Relaxed structures from a DFT study of a free-standing (010) film of 2 cation layers cut from polar orthorhombic (Pca21) HfO2; polar axis c, with 2 H2O taken up on each face per 26 Å² cell

They can include metastable forms, forms that only their symmetry keeps from distorting, and reference structures, such as a clean host or a free molecule. Many lattices were held, and may come from another functional. Learned potentials proposed many of the starting structures, and made any amorphous part.

A film (8 H, 4 Hf and 12 O atoms), relaxed in r2SCAN+rVV10:
24
Lattice="5.0381 0 0 0 5.2247 0 0 0 20.4" pbc="T T F"
H 2.616 3.646 6.99
H 0.097 4.203 6.99
H 3.272 0.484 7.242
H 0.752 2.14 7.241
O 3.484 3.275 7.235
O 0.965 4.573 7.236
O 3.135 0.652 8.179
O 0.615 1.972 8.178
Hf 1.21 0.134 9.048
Hf 3.729 2.491 9.047
O 2.464 3.942 9.988
O 4.983 3.907 9.989
O 2.464 1.33 10.411
O 4.983 1.295 10.41
Hf 1.211 2.746 11.353
Hf 3.73 5.104 11.352
O 3.135 3.265 12.222
O 0.616 4.585 12.22
O 3.485 0.665 13.164
O 0.965 1.957 13.163
H 3.273 3.098 13.158
H 0.761 4.769 13.152
H 2.618 1.036 13.41
H 0.095 1.591 13.409

A film (8 H, 4 Hf and 12 O atoms), relaxed in r2SCAN+rVV10:
24
Lattice="5.0381 0 0 0 5.2247 0 0 0 20.5" pbc="T T F"
H 2.623 3.629 6.997
H 0.105 4.188 6.997
O 3.492 3.259 7.244
O 0.973 4.559 7.243
H 3.283 0.46 7.253
H 0.762 2.129 7.252
O 3.144 0.633 8.189
O 0.625 1.958 8.188
Hf 1.219 0.117 9.056
Hf 3.738 2.474 9.056
O 2.469 3.919 9.999
O 4.988 3.897 9.999
O 2.472 1.312 10.417
O 4.991 1.279 10.417
Hf 1.227 2.728 11.361
Hf 3.746 5.088 11.36
O 3.175 3.241 12.219
O 0.656 4.574 12.219
O 3.421 0.626 13.177
O 0.902 1.965 13.177
H 3.329 3.078 13.153
H 0.81 4.738 13.153
H 4.21 1.097 13.503
H 1.691 1.494 13.503

A film (8 H, 4 Hf and 12 O atoms), relaxed in r2SCAN+rVV10:
24
Lattice="5.0381 0 0 0 5.2247 0 0 0 20.6" pbc="T T F"
H 4.219 3.69 7.004
H 1.7 4.088 7.005
O 3.431 3.218 7.331
O 0.912 4.56 7.331
H 3.343 0.446 7.356
H 0.823 2.108 7.356
O 3.188 0.609 8.29
O 0.668 1.945 8.29
Hf 1.24 0.096 9.148
Hf 3.759 2.458 9.148
O 2.482 3.9 10.093
O 5.001 3.879 10.093
O 2.482 1.288 10.507
O 5.001 1.266 10.507
Hf 1.24 2.709 11.452
Hf 3.759 5.07 11.451
O 3.188 3.222 12.309
O 0.669 4.557 12.309
H 3.344 3.058 13.243
H 0.825 4.723 13.242
O 3.431 0.606 13.268
O 0.913 1.948 13.269
H 4.219 1.077 13.596
H 1.701 1.476 13.595
